Relaxed point defects in Ga3STe2 (Cmcm)

Each is one defect in a periodic cell, named by the atoms that it adds and removes. Nearby atoms may have rearranged, and its site needn't be the most stable one. Unless it was free, the lattice is the bulk crystal's, which may come from another functional.

Ga in place of one Te atom (Ga37S12Te23, charge +1), loosely relaxed in r2SCAN+rVV10:
72
Lattice="5.8569 10.1367 0 5.8569 -10.1367 0 0 0 -16.7169" pbc="T T T"
Te 1.925 -2.234 -15.075
Te 7.808 1.08 -15.101
Te 7.852 -5.762 -15.049
Te 3.93 -5.663 -15.01
Te 9.793 -2.322 -14.996
S 5.771 -9.043 -14.859
S 5.906 -2.309 -14.872
S 5.849 4.434 -14.882
Ga 5.928 -4.446 -13.773
Ga 4.066 -1.468 -13.828
Ga 7.696 -1.213 -13.785
Ga 7.644 5.473 -13.791
Ga 1.605 2.109 -13.699
Ga 9.855 2.123 -13.732
Ga 6.044 2.385 -13.731
Ga 4.062 5.451 -13.741
Ga 5.841 9.177 -13.745
Ga 3.868 1.181 -13.388
Ga 7.699 -1.147 -11.356
Ga 5.876 -4.303 -11.347
Ga 4.038 -1.131 -11.331
Ga 9.85 2.164 -11.274
Ga 1.415 2.42 -11.298
Ga 6.173 2.635 -11.316
Ga 4.05 5.529 -11.294
Ga 7.664 5.604 -11.344
Ga 5.826 9.247 -11.318
Te 3.864 1.336 -10.475
S 5.841 -2.168 -10.344
S 5.753 -9.012 -10.115
Te 3.917 -5.574 -10.082
Te 1.957 -2.179 -10.112
Te 9.773 -2.234 -10.081
S 5.9 4.629 -10.147
Te 7.761 -5.5 -9.932
Te 7.792 1.109 -9.939
Te 3.928 -1.12 -6.685
Te 1.951 2.23 -6.68
Te 9.78 2.253 -6.65
Te 7.801 5.626 -6.655
Te 7.8 -1.153 -6.647
Te 3.929 5.624 -6.645
S 5.863 -4.512 -6.501
S 5.867 2.244 -6.52
S 5.869 8.999 -6.51
Ga 5.867 -9.201 -5.418
Ga 7.657 -5.559 -5.412
Ga 4.065 -5.541 -5.408
Ga 5.848 -2.441 -5.406
Ga 1.813 -2.16 -5.413
Ga 9.932 -2.169 -5.408
Ga 4.072 1.213 -5.422
Ga 7.655 1.206 -5.415
Ga 5.869 4.31 -5.41
Ga 5.867 -9.204 -2.992
Ga 7.656 -5.565 -2.97
Ga 4.066 -5.547 -2.976
Ga 5.849 -2.448 -2.978
Ga 1.811 -2.166 -2.971
Ga 9.93 -2.175 -2.976
Ga 4.071 1.211 -2.989
Ga 7.656 1.204 -2.978
Ga 5.861 4.306 -2.985
S 5.864 -4.519 -1.879
S 5.862 2.237 -1.881
S 5.867 9.002 -1.885
Te 7.8 -1.154 -1.74
Te 3.929 -1.115 -1.712
Te 1.952 2.215 -1.721
Te 9.786 2.243 -1.744
Te 3.925 5.62 -1.736
Te 7.797 5.612 -1.734

Ga in place of one Te atom (Ga37S12Te23, charge -1), relaxed in r2SCAN+rVV10:
72
Lattice="5.8569 10.1367 0 5.8569 -10.1367 0 0 0 -16.7169" pbc="T T T"
Te 3.92 -5.563 -14.961
Te 7.792 -5.591 -15.036
Te 1.942 -2.188 -15.043
Te 9.776 -2.184 -14.959
Te 7.782 1.186 -15.015
S 5.784 -8.949 -14.86
S 5.905 -2.256 -14.883
S 5.881 4.629 -14.894
Ga 3.908 1.169 -14.416
Ga 4.117 -1.145 -13.873
Ga 1.806 2.161 -13.881
Ga 5.796 2.521 -13.9
Ga 7.625 -1.144 -13.762
Ga 4.052 5.569 -13.776
Ga 7.645 5.64 -13.759
Ga 5.889 9.264 -13.765
Ga 5.902 -4.284 -13.745
Ga 9.878 2.2 -13.749
Ga 4.061 -1.247 -11.411
Ga 1.752 2.246 -11.422
Ga 5.913 2.506 -11.444
Ga 5.89 -4.27 -11.317
Ga 7.636 -1.159 -11.322
Ga 9.91 2.2 -11.317
Ga 4.065 5.573 -11.332
Ga 7.643 5.613 -11.319
Ga 5.883 9.257 -11.336
S 5.855 -8.955 -10.229
S 5.867 -2.209 -10.21
Te 3.925 1.176 -10.201
S 5.861 4.554 -10.236
Te 3.924 -5.57 -10.086
Te 7.81 -5.589 -10.056
Te 9.785 -2.192 -10.108
Te 7.787 1.174 -10.067
Te 1.93 -2.199 -10.045
Te 3.922 -1.175 -6.655
Te 7.795 -1.189 -6.652
Te 1.938 2.194 -6.661
Te 9.775 2.204 -6.648
Te 3.917 5.586 -6.647
Te 7.795 5.573 -6.643
S 5.861 -4.557 -6.465
S 5.862 2.205 -6.477
S 5.857 8.965 -6.461
Ga 5.861 -9.227 -5.378
Ga 4.055 -5.596 -5.391
Ga 7.661 -5.604 -5.388
Ga 5.852 -2.476 -5.383
Ga 1.807 -2.214 -5.391
Ga 9.909 -2.215 -5.388
Ga 4.057 1.166 -5.404
Ga 7.657 1.157 -5.394
Ga 5.854 4.279 -5.382
Ga 5.863 -9.226 -2.951
Ga 4.056 -5.596 -2.958
Ga 5.856 -2.473 -2.956
Ga 9.914 -2.215 -2.954
Ga 4.057 1.164 -2.968
Ga 7.659 1.159 -2.953
Ga 5.856 4.28 -2.957
Ga 7.663 -5.61 -2.944
Ga 1.808 -2.215 -2.949
S 5.86 -4.556 -1.879
S 5.854 2.199 -1.872
S 5.861 8.964 -1.876
Te 3.922 -1.158 -1.682
Te 7.798 -1.187 -1.693
Te 1.96 2.178 -1.665
Te 9.774 2.207 -1.695
Te 3.919 5.585 -1.696
Te 7.8 5.572 -1.696

Ga in place of one Te atom (Ga37S12Te23, charge -3), loosely relaxed in r2SCAN+rVV10:
72
Lattice="5.8569 10.1367 0 5.8569 -10.1367 0 0 0 -16.7169" pbc="T T T"
Ga 3.912 1.104 -15.512
Te 9.758 -2.193 -14.965
Te 3.911 -5.609 -14.919
Te 7.804 -5.641 -14.942
Te 1.948 -2.218 -14.944
Te 7.712 1.177 -14.939
S 5.809 -8.984 -14.82
S 5.872 -2.284 -14.836
S 5.853 4.597 -14.84
Ga 2.128 1.911 -13.965
Ga 5.414 2.355 -13.987
Ga 4.141 -0.826 -13.947
Ga 7.605 -1.178 -13.764
Ga 4.055 5.58 -13.763
Ga 5.86 9.241 -13.756
Ga 5.894 -4.308 -13.722
Ga 9.881 2.128 -13.739
Ga 7.622 5.585 -13.724
Ga 4.064 -1.166 -11.458
Ga 1.81 2.164 -11.487
Ga 5.779 2.46 -11.502
Ga 5.872 -4.285 -11.301
Ga 7.621 -1.191 -11.321
Ga 9.917 2.16 -11.307
Ga 4.058 5.574 -11.319
Ga 7.621 5.56 -11.295
Ga 5.859 9.232 -11.322
S 5.871 -8.982 -10.219
S 5.839 -2.219 -10.206
S 5.828 4.521 -10.22
Te 3.917 -5.605 -10.065
Te 7.801 -5.629 -10.08
Te 1.937 -2.227 -10.071
Te 9.762 -2.204 -10.072
Te 3.906 1.155 -10.067
Te 7.742 1.167 -10.1
Te 7.795 -1.152 -6.647
Te 3.93 -1.144 -6.626
Te 1.946 2.218 -6.636
Te 9.79 2.226 -6.627
Te 3.928 5.612 -6.646
Te 7.814 5.602 -6.611
S 5.863 -4.541 -6.431
S 5.856 2.226 -6.407
S 5.884 8.984 -6.441
Ga 9.916 -2.183 -5.387
Ga 7.678 1.184 -5.363
Ga 5.858 4.322 -5.354
Ga 5.876 -9.207 -5.337
Ga 4.064 -5.581 -5.349
Ga 7.68 -5.58 -5.349
Ga 5.867 -2.453 -5.349
Ga 1.828 -2.186 -5.342
Ga 4.038 1.185 -5.321
Ga 5.911 -9.179 -2.9
Ga 4.06 -5.583 -2.911
Ga 7.672 -5.628 -2.899
Ga 5.822 -2.443 -2.922
Ga 1.865 -2.174 -2.896
Ga 9.912 -2.188 -2.949
Ga 4.045 1.186 -2.863
Ga 7.69 1.18 -2.926
Ga 5.867 4.326 -2.933
S 5.869 -4.537 -1.857
S 5.894 2.24 -1.864
S 5.865 8.979 -1.873
Te 7.804 -1.165 -1.673
Te 3.926 5.62 -1.67
Te 7.808 5.603 -1.656
Te 9.789 2.221 -1.639
Te 3.945 -1.132 -1.547
Te 1.97 2.202 -1.516

Ga in place of one Te atom (Ga37S12Te23, charge -2, atomic moments summing to 0.5 μB), relaxed in r2SCAN+rVV10:
72
Lattice="5.8569 10.1367 0 5.8569 -10.1367 0 0 0 -16.7169" pbc="T T T"
Te 7.789 -5.64 -15.003
Te 1.933 -2.234 -15.01
Te 9.763 -2.21 -14.976
Ga 3.902 1.117 -15.013
Te 7.749 1.153 -14.996
S 5.764 -8.996 -14.874
Te 3.912 -5.606 -14.949
S 5.897 -2.314 -14.89
S 5.87 4.603 -14.899
Ga 4.139 -1.038 -13.957
Ga 1.919 2.009 -13.965
Ga 5.623 2.437 -13.978
Ga 7.608 -1.188 -13.781
Ga 9.867 2.143 -13.757
Ga 4.051 5.549 -13.794
Ga 7.628 5.591 -13.756
Ga 5.87 9.23 -13.778
Ga 5.896 -4.326 -13.743
Ga 4.063 -1.239 -11.483
Ga 1.767 2.174 -11.496
Ga 5.837 2.463 -11.507
Ga 4.058 5.548 -11.351
Ga 5.88 -4.3 -11.318
Ga 7.621 -1.198 -11.341
Ga 9.907 2.155 -11.325
Ga 7.626 5.56 -11.321
Ga 5.871 9.222 -11.349
S 5.86 -8.992 -10.243
S 5.844 -2.233 -10.227
Te 3.904 1.132 -10.189
S 5.836 4.512 -10.247
Te 3.916 -5.612 -10.093
Te 7.806 -5.642 -10.095
Te 1.937 -2.235 -10.085
Te 9.77 -2.223 -10.118
Te 7.752 1.148 -10.106
Te 3.925 -1.127 -6.622
Te 7.799 -1.147 -6.611
Te 1.955 2.221 -6.625
Te 9.79 2.233 -6.609
Te 3.927 5.62 -6.611
Te 7.808 5.616 -6.599
S 5.871 -4.521 -6.406
S 5.859 2.233 -6.411
S 5.877 8.998 -6.414
Ga 5.878 -9.192 -5.326
Ga 4.064 -5.564 -5.339
Ga 7.677 -5.576 -5.336
Ga 5.856 -2.432 -5.329
Ga 1.827 -2.173 -5.331
Ga 9.919 -2.176 -5.347
Ga 4.051 1.196 -5.325
Ga 7.673 1.198 -5.341
Ga 5.863 4.319 -5.338
Ga 5.883 -9.19 -2.891
Ga 4.064 -5.559 -2.903
Ga 7.672 -5.579 -2.887
Ga 5.85 -2.446 -2.898
Ga 1.834 -2.172 -2.884
Ga 9.914 -2.176 -2.911
Ga 4.061 1.204 -2.875
Ga 7.68 1.197 -2.899
Ga 5.863 4.324 -2.914
S 5.866 -4.53 -1.817
S 5.883 2.248 -1.823
S 5.864 8.991 -1.829
Te 7.802 -1.151 -1.647
Te 3.943 -1.128 -1.593
Te 1.956 2.225 -1.582
Te 9.788 2.249 -1.637
Te 3.931 5.627 -1.645
Te 7.806 5.604 -1.645

Ga in place of one S atom (Ga37S11Te24, charge +1), loosely relaxed in r2SCAN+rVV10:
72
Lattice="5.8569 10.1367 0 5.8569 -10.1367 0 0 0 -16.7169" pbc="T T T"
Ga 5.415 -8.664 -15.539
Te 2.022 -2.231 -15.072
Te 3.977 1.127 -15.058
Te 7.631 1.21 -15.056
Te 7.757 -5.732 -15.014
Te 3.842 -5.487 -15.023
Te 9.907 -2.044 -15.006
S 5.959 -2.266 -14.889
S 5.819 4.591 -14.89
Ga 5.888 -4.327 -13.77
Ga 4.16 -1.226 -13.809
Ga 7.705 -1.144 -13.801
Ga 1.761 1.798 -13.832
Ga 9.645 2.311 -13.811
Ga 5.766 2.536 -13.752
Ga 4.048 5.612 -13.785
Ga 7.588 5.624 -13.754
Ga 6.229 9.453 -13.775
Ga 5.885 -4.284 -11.355
Ga 4.098 -1.201 -11.361
Ga 7.669 -1.164 -11.37
Ga 1.807 2.185 -11.39
Ga 9.911 2.2 -11.357
Ga 5.915 9.264 -11.35
Ga 5.838 2.5 -11.341
Ga 4.062 5.604 -11.346
Ga 7.644 5.595 -11.33
S 5.833 -8.933 -10.269
S 5.899 -2.217 -10.259
S 5.847 4.566 -10.241
Te 3.922 -5.583 -10.123
Te 7.815 -5.614 -10.12
Te 1.976 -2.209 -10.08
Te 9.809 -2.175 -10.138
Te 3.923 1.148 -10.105
Te 7.787 1.177 -10.117
Te 3.903 -1.191 -6.607
Te 7.787 -1.185 -6.612
Te 1.931 2.195 -6.633
Te 9.755 2.198 -6.627
Te 3.898 5.58 -6.628
Te 7.786 5.557 -6.604
S 5.85 8.932 -6.457
S 5.84 -4.579 -6.436
S 5.846 2.187 -6.423
Ga 5.845 -9.257 -5.405
Ga 7.65 -5.604 -5.364
Ga 5.847 -2.5 -5.359
Ga 1.789 -2.232 -5.357
Ga 9.901 -2.223 -5.36
Ga 4.028 1.156 -5.363
Ga 7.657 1.157 -5.352
Ga 5.828 4.273 -5.354
Ga 4.043 -5.614 -5.349
Ga 5.86 -9.281 -2.987
Ga 4.042 -5.567 -2.904
Ga 7.647 -5.599 -2.918
Ga 5.853 -2.504 -2.938
Ga 1.796 -2.236 -2.926
Ga 9.893 -2.23 -2.925
Ga 4.062 1.132 -2.924
Ga 7.614 1.133 -2.902
Ga 5.819 4.274 -2.934
S 5.851 -4.571 -1.82
S 5.836 2.197 -1.827
S 5.85 8.95 -1.847
Te 3.917 -1.204 -1.681
Te 7.78 -1.204 -1.66
Te 1.909 2.157 -1.683
Te 9.812 2.164 -1.661
Te 7.766 5.558 -1.665
Te 3.893 5.575 -1.646

Ga in place of one S atom (Ga37S11Te24, charge +3), loosely relaxed in r2SCAN+rVV10:
72
Lattice="5.8569 10.1367 0 5.8569 -10.1367 0 0 0 -16.7169" pbc="T T T"
Ga 5.738 -8.712 -16.249
Te 3.958 -5.603 -15.085
Te 7.793 -5.613 -15.078
Te 1.955 -2.205 -15.085
Te 9.779 -2.21 -15.094
Te 3.938 1.171 -15.104
Te 7.817 1.153 -15.1
S 5.863 -2.23 -14.919
S 5.872 4.538 -14.934
Ga 5.871 -4.284 -13.792
Ga 4.083 -1.174 -13.818
Ga 7.651 -1.185 -13.823
Ga 5.885 2.481 -13.815
Ga 4.111 5.562 -13.803
Ga 7.648 5.561 -13.817
Ga 9.81 2.242 -13.744
Ga 5.86 9.082 -13.743
Ga 2.079 2.319 -13.648
Ga 5.884 -4.289 -11.37
Ga 4.093 -1.171 -11.378
Ga 7.664 -1.181 -11.387
Ga 5.889 2.469 -11.382
Ga 4.075 5.58 -11.363
Ga 7.688 5.571 -11.378
Ga 9.956 2.187 -11.272
Ga 5.886 9.243 -11.29
Ga 1.842 2.191 -11.207
S 5.878 -2.217 -10.29
S 5.881 4.546 -10.31
S 5.884 -8.978 -10.217
Te 3.942 -5.585 -10.112
Te 7.82 -5.575 -10.083
Te 1.975 -2.228 -10.133
Te 9.785 -2.208 -10.132
Te 3.99 1.158 -10.076
Te 7.811 1.151 -10.115
Te 3.883 -1.177 -6.568
Te 7.758 -1.187 -6.588
Te 1.924 2.207 -6.621
Te 9.716 2.217 -6.605
Te 3.882 5.588 -6.556
Te 7.757 5.574 -6.583
S 5.826 8.923 -6.467
S 5.82 -4.563 -6.396
S 5.82 2.189 -6.383
Ga 5.825 -9.257 -5.468
Ga 4.014 -5.598 -5.335
Ga 7.617 -5.611 -5.336
Ga 5.826 -2.482 -5.323
Ga 1.755 -2.216 -5.333
Ga 9.882 -2.198 -5.333
Ga 4 1.163 -5.33
Ga 7.634 1.151 -5.333
Ga 5.827 4.273 -5.321
Ga 5.832 -9.29 -3.059
Ga 4.02 -5.505 -2.889
Ga 7.605 -5.536 -2.884
Ga 5.824 -2.481 -2.898
Ga 1.769 -2.215 -2.882
Ga 9.867 -2.199 -2.89
Ga 4.082 1.116 -2.876
Ga 7.546 1.099 -2.881
Ga 5.82 4.271 -2.897
S 5.82 -4.541 -1.768
S 5.823 2.206 -1.759
S 5.821 9.01 -1.796
Te 1.841 2.157 -1.693
Te 9.792 2.178 -1.735
Te 3.892 -1.188 -1.622
Te 7.746 -1.204 -1.609
Te 3.888 5.588 -1.641
Te 7.741 5.573 -1.618

Ga in place of one S atom (Ga37S11Te24, charge -1), loosely relaxed in r2SCAN+rVV10:
72
Lattice="5.8569 10.1367 0 5.8569 -10.1367 0 0 0 -16.7169" pbc="T T T"
Ga 5.889 -8.788 -15.788
Te 4.087 1.083 -14.988
Te 7.728 1.08 -14.974
Te 3.93 -5.765 -14.918
Te 7.83 -5.815 -14.906
S 5.9 -2.387 -14.854
Te 1.918 -2.183 -14.908
Te 9.871 -2.157 -14.947
S 5.893 4.494 -14.839
Ga 4.145 -1.279 -13.766
Ga 7.656 -1.275 -13.768
Ga 1.8 1.703 -13.805
Ga 10.028 1.777 -13.824
Ga 4.114 5.544 -13.753
Ga 5.884 -4.455 -13.736
Ga 5.905 2.441 -13.679
Ga 7.681 5.546 -13.746
Ga 5.908 9.698 -13.647
Ga 1.832 2.073 -11.354
Ga 9.957 2.106 -11.364
Ga 5.892 -4.374 -11.317
Ga 7.664 -1.251 -11.324
Ga 4.131 -1.247 -11.317
Ga 5.903 2.431 -11.264
Ga 4.109 5.531 -11.31
Ga 7.683 5.532 -11.308
Ga 5.891 9.235 -11.256
S 5.898 -2.312 -10.203
S 5.892 4.509 -10.179
S 5.887 -8.981 -10.117
Te 3.94 -5.661 -10.08
Te 7.85 -5.689 -10.106
Te 1.991 -2.263 -10.064
Te 9.797 -2.259 -10.064
Te 3.978 1.093 -10.041
Te 7.823 1.077 -10.048
Te 3.858 -1.118 -6.661
Te 7.738 -1.129 -6.664
Te 1.885 2.264 -6.665
Te 9.717 2.279 -6.662
Te 7.733 5.643 -6.657
Te 3.872 5.656 -6.654
S 5.799 -4.485 -6.511
S 5.807 2.282 -6.501
S 5.802 9.031 -6.487
Ga 5.797 -9.163 -5.408
Ga 4.001 -5.514 -5.413
Ga 7.599 -5.517 -5.423
Ga 5.797 -2.418 -5.4
Ga 1.741 -2.147 -5.397
Ga 9.858 -2.139 -5.397
Ga 4.01 1.23 -5.426
Ga 7.598 1.225 -5.422
Ga 5.8 4.346 -5.385
Ga 5.802 -9.151 -2.987
Ga 3.992 -5.496 -2.978
Ga 7.613 -5.499 -2.988
Ga 5.797 -2.413 -2.973
Ga 1.748 -2.141 -2.956
Ga 9.853 -2.131 -2.959
Ga 4.025 1.222 -2.996
Ga 7.591 1.219 -2.986
Ga 5.797 4.353 -2.958
S 5.807 -4.489 -1.885
S 5.807 2.267 -1.885
S 5.805 9.05 -1.88
Te 1.919 2.277 -1.762
Te 3.868 -1.101 -1.706
Te 7.731 -1.116 -1.701
Te 9.698 2.288 -1.75
Te 3.861 5.668 -1.696
Te 7.737 5.652 -1.689

Ga in place of one S atom (Ga37S11Te24, charge -3), loosely relaxed in r2SCAN+rVV10:
72
Lattice="5.8569 10.1367 0 5.8569 -10.1367 0 0 0 -16.7169" pbc="T T T"
Ga 5.9 -9.109 -15.777
Te 3.901 -5.579 -14.948
Te 7.817 -5.572 -14.947
Te 1.913 -2.267 -14.91
Te 9.78 -2.261 -14.915
Te 3.924 1.202 -14.92
Te 7.787 1.172 -14.932
S 5.842 -2.202 -14.813
S 5.858 4.533 -14.752
Ga 1.456 2.03 -13.977
Ga 10.286 1.987 -14.007
Ga 5.839 9.529 -13.897
Ga 5.851 -4.295 -13.758
Ga 4.027 -1.163 -13.757
Ga 7.664 -1.174 -13.755
Ga 5.87 2.431 -13.7
Ga 4.037 5.563 -13.683
Ga 7.691 5.556 -13.691
Ga 1.752 2.18 -11.493
Ga 9.972 2.169 -11.513
Ga 5.85 9.236 -11.44
Ga 5.854 -4.284 -11.321
Ga 4.048 -1.183 -11.313
Ga 7.65 -1.189 -11.313
Ga 5.863 2.456 -11.281
Ga 7.659 5.55 -11.261
Ga 4.061 5.556 -11.251
S 5.86 -8.993 -10.244
S 5.846 -2.214 -10.204
Te 3.942 -5.624 -10.071
Te 7.776 -5.622 -10.066
Te 1.925 -2.223 -10.056
Te 9.776 -2.21 -10.05
Te 3.889 1.17 -10.079
Te 7.831 1.154 -10.083
S 5.86 4.522 -10.142
Te 3.9 -1.16 -6.685
Te 7.777 -1.177 -6.687
Te 1.91 2.2 -6.652
Te 9.769 2.217 -6.651
Te 3.913 5.595 -6.663
Te 7.768 5.587 -6.66
S 5.845 -4.543 -6.497
S 5.845 2.22 -6.469
S 5.844 8.99 -6.439
Ga 4.039 -5.572 -5.401
Ga 7.646 -5.581 -5.404
Ga 5.835 -2.461 -5.411
Ga 1.802 -2.205 -5.392
Ga 9.881 -2.202 -5.396
Ga 4.035 1.173 -5.393
Ga 7.652 1.165 -5.395
Ga 5.839 4.293 -5.375
Ga 5.836 -9.204 -5.334
Ga 4.027 -5.592 -2.959
Ga 7.658 -5.598 -2.962
Ga 5.835 -2.449 -2.984
Ga 1.792 -2.207 -2.951
Ga 9.893 -2.206 -2.959
Ga 5.84 4.298 -2.951
Ga 5.839 -9.197 -2.894
Ga 4.015 1.202 -2.947
Ga 7.672 1.194 -2.946
S 5.845 -4.532 -1.913
S 5.847 2.218 -1.871
S 5.842 8.962 -1.868
Te 3.906 -1.154 -1.692
Te 7.776 -1.17 -1.696
Te 3.903 5.602 -1.688
Te 7.779 5.59 -1.682
Te 1.928 2.227 -1.618
Te 9.756 2.239 -1.618

Ga in place of one S atom (Ga37S11Te24, charge +2, atomic moments summing to 0.6 μB), loosely relaxed in r2SCAN+rVV10:
72
Lattice="5.8569 10.1367 0 5.8569 -10.1367 0 0 0 -16.7169" pbc="T T T"
Ga 5.732 -9.369 -16.484
Te 3.974 -5.663 -15.012
Te 7.801 -5.726 -14.985
Te 1.957 -2.212 -14.992
Te 9.872 -2.18 -14.97
Te 3.921 1.126 -15.012
Te 7.865 1.133 -15
S 5.916 -2.271 -14.896
S 5.888 4.502 -14.88
Ga 5.903 -4.327 -13.771
Ga 4.132 -1.227 -13.79
Ga 7.689 -1.22 -13.776
Ga 5.875 2.439 -13.768
Ga 4.111 5.523 -13.763
Ga 7.662 5.536 -13.766
Ga 1.757 2.024 -13.685
Ga 5.959 9.435 -13.718
Ga 9.906 2.185 -13.627
Ga 5.901 -4.322 -11.347
Ga 4.121 -1.231 -11.349
Ga 7.684 -1.232 -11.341
Ga 5.896 2.43 -11.341
Ga 4.096 5.54 -11.321
Ga 7.693 5.528 -11.329
Ga 5.911 9.194 -11.257
Ga 1.836 2.124 -11.218
Ga 9.991 2.13 -11.16
S 5.9 -2.265 -10.236
S 5.894 4.498 -10.25
S 5.914 -9.038 -10.11
Te 3.961 -5.609 -10.071
Te 7.831 -5.635 -10.085
Te 2.006 -2.276 -10.086
Te 9.808 -2.251 -10.085
Te 3.993 1.109 -10.063
Te 7.811 1.104 -10.071
Te 1.911 2.257 -6.656
Te 3.874 -1.123 -6.607
Te 7.743 -1.136 -6.629
Te 9.698 2.275 -6.646
Te 3.872 5.636 -6.602
Te 7.741 5.624 -6.62
S 5.811 -4.505 -6.45
S 5.81 8.982 -6.495
S 5.805 2.253 -6.447
Ga 5.805 -9.191 -5.503
Ga 7.604 -5.552 -5.374
Ga 4.008 -5.536 -5.378
Ga 5.813 -2.433 -5.357
Ga 1.747 -2.163 -5.38
Ga 9.864 -2.152 -5.377
Ga 4.001 1.22 -5.37
Ga 7.604 1.207 -5.38
Ga 5.81 4.325 -5.354
Ga 5.808 -9.169 -3.1
Ga 4.01 -5.466 -2.938
Ga 7.593 -5.493 -2.928
Ga 5.811 -2.429 -2.929
Ga 1.796 -2.174 -2.932
Ga 9.817 -2.166 -2.935
Ga 4.043 1.189 -2.929
Ga 7.551 1.173 -2.938
Ga 5.8 4.33 -2.93
S 5.809 9.062 -1.895
S 5.806 -4.492 -1.81
S 5.806 2.256 -1.818
Te 9.738 2.25 -1.772
Te 3.883 -1.123 -1.653
Te 1.858 2.226 -1.73
Te 3.866 5.638 -1.657
Te 7.735 5.626 -1.651
Te 7.732 -1.139 -1.641

Ga in place of one S atom (Ga37S11Te24, charge -2, atomic moments summing to 0.6 μB), loosely relaxed in r2SCAN+rVV10:
72
Lattice="5.8569 10.1367 0 5.8569 -10.1367 0 0 0 -16.7169" pbc="T T T"
Ga 5.893 -9.012 -15.772
Te 3.928 -5.696 -14.929
Te 7.854 -5.713 -14.916
Te 1.937 -2.253 -14.905
Te 9.845 -2.231 -14.927
Te 4.036 1.118 -14.949
Te 7.761 1.103 -14.945
S 5.89 -2.323 -14.837
S 5.895 4.496 -14.794
Ga 1.646 1.82 -13.893
Ga 10.166 1.848 -13.911
Ga 5.888 -4.404 -13.752
Ga 7.674 -1.252 -13.761
Ga 4.111 -1.246 -13.761
Ga 5.907 9.579 -13.762
Ga 5.904 2.424 -13.682
Ga 4.096 5.536 -13.716
Ga 7.71 5.526 -13.715
Ga 1.806 2.098 -11.423
Ga 9.983 2.12 -11.434
Ga 5.888 -4.354 -11.323
Ga 4.111 -1.241 -11.315
Ga 7.675 -1.249 -11.317
Ga 5.899 2.421 -11.266
Ga 4.108 5.525 -11.281
Ga 7.692 5.515 -11.285
Ga 5.889 9.214 -11.336
S 5.888 -9.008 -10.171
S 5.891 -2.291 -10.201
S 5.895 4.494 -10.158
Te 3.962 -5.663 -10.069
Te 7.83 -5.679 -10.094
Te 1.977 -2.266 -10.061
Te 3.947 1.106 -10.062
Te 7.848 1.089 -10.07
Te 9.805 -2.256 -10.05
Te 3.863 -1.107 -6.67
Te 7.738 -1.121 -6.678
Te 1.88 2.256 -6.661
Te 9.725 2.271 -6.655
Te 7.733 5.637 -6.664
Te 3.874 5.654 -6.663
S 5.803 -4.487 -6.508
S 5.809 2.274 -6.488
S 5.806 9.034 -6.468
Ga 5.801 -9.163 -5.373
Ga 4.003 -5.518 -5.409
Ga 7.604 -5.523 -5.418
Ga 5.799 -2.413 -5.407
Ga 1.753 -2.153 -5.399
Ga 9.85 -2.142 -5.4
Ga 4.004 1.233 -5.407
Ga 7.606 1.222 -5.407
Ga 5.8 4.345 -5.386
Ga 3.995 -5.512 -2.971
Ga 7.616 -5.521 -2.98
Ga 5.799 -2.407 -2.98
Ga 1.748 -2.149 -2.957
Ga 9.858 -2.144 -2.962
Ga 4.002 1.242 -2.968
Ga 7.603 1.229 -2.964
Ga 5.8 4.351 -2.958
Ga 5.803 -9.153 -2.944
S 5.811 -4.484 -1.896
S 5.806 2.272 -1.874
S 5.805 9.029 -1.874
Te 3.867 -1.101 -1.707
Te 7.738 -1.12 -1.703
Te 1.903 2.281 -1.697
Te 9.704 2.288 -1.702
Te 7.74 5.645 -1.689
Te 3.863 5.658 -1.698

Te in place of one Ga atom (Ga35S12Te25, charge +1), loosely relaxed in r2SCAN+rVV10:
72
Lattice="5.8569 10.1367 0 5.8569 -10.1367 0 0 0 -16.7169" pbc="T T T"
S 11.112 0.659 -15.272
Te 4.028 -5.651 -15.074
Te 9.635 -2.356 -15.116
Te 1.947 -2.231 -15.038
Te 7.58 1.153 -15.025
Te 8.049 -5.366 -14.926
Te 3.936 1.266 -14.929
S 5.802 -2.201 -14.836
S 5.939 4.575 -14.797
Ga 9.903 2.051 -13.91
Ga 5.738 9.123 -13.856
Ga 5.864 -4.274 -13.757
Ga 7.64 -1.199 -13.767
Ga 7.801 5.571 -13.766
Ga 4.009 -1.187 -13.726
Te 1.552 2.275 -13.73
Ga 5.877 2.558 -13.63
Ga 4.252 5.636 -13.585
Ga 9.963 2.179 -11.443
Ga 5.866 9.188 -11.42
Ga 5.893 -4.303 -11.331
Ga 4.081 -1.181 -11.293
Ga 7.689 -1.202 -11.325
Ga 7.744 5.58 -11.325
Ga 5.935 2.503 -11.224
Ga 4.174 5.631 -11.169
Ga 1.982 2.241 -11.078
S 5.926 -8.98 -10.34
S 5.882 -2.232 -10.237
Te 3.985 -5.647 -10.102
Te 1.937 -2.204 -10.092
Te 7.899 1.143 -10.08
S 5.972 4.569 -10.142
Te 7.852 -5.517 -10
Te 9.818 -2.144 -10.009
Te 4.06 1.136 -9.962
Te 7.771 -1.167 -6.659
Te 7.794 5.598 -6.672
Te 3.904 -1.16 -6.639
Te 1.911 2.212 -6.648
Te 9.765 2.216 -6.638
Te 3.913 5.605 -6.636
S 5.842 -4.533 -6.498
S 5.843 2.219 -6.504
S 5.846 8.982 -6.49
Ga 5.841 -9.228 -5.376
Ga 4.048 -5.57 -5.402
Ga 7.632 -5.572 -5.403
Ga 5.842 -2.467 -5.388
Ga 1.779 -2.202 -5.398
Ga 9.898 -2.18 -5.403
Ga 4.041 1.194 -5.401
Ga 7.631 1.179 -5.405
Ga 5.867 4.292 -5.414
Ga 4.042 -5.565 -2.966
Ga 7.626 -5.574 -2.966
Ga 5.838 -2.462 -2.96
Ga 1.777 -2.195 -2.957
Ga 9.897 -2.184 -2.969
Ga 4.032 1.198 -2.962
Ga 7.622 1.183 -2.967
Ga 5.865 4.29 -2.991
Ga 5.835 -9.226 -2.949
S 5.842 -4.533 -1.863
S 5.833 2.229 -1.873
S 5.837 8.971 -1.864
Te 7.777 -1.164 -1.709
Te 3.904 -1.145 -1.71
Te 1.911 2.223 -1.696
Te 9.743 2.23 -1.728
Te 3.914 5.591 -1.75
Te 7.778 5.593 -1.707
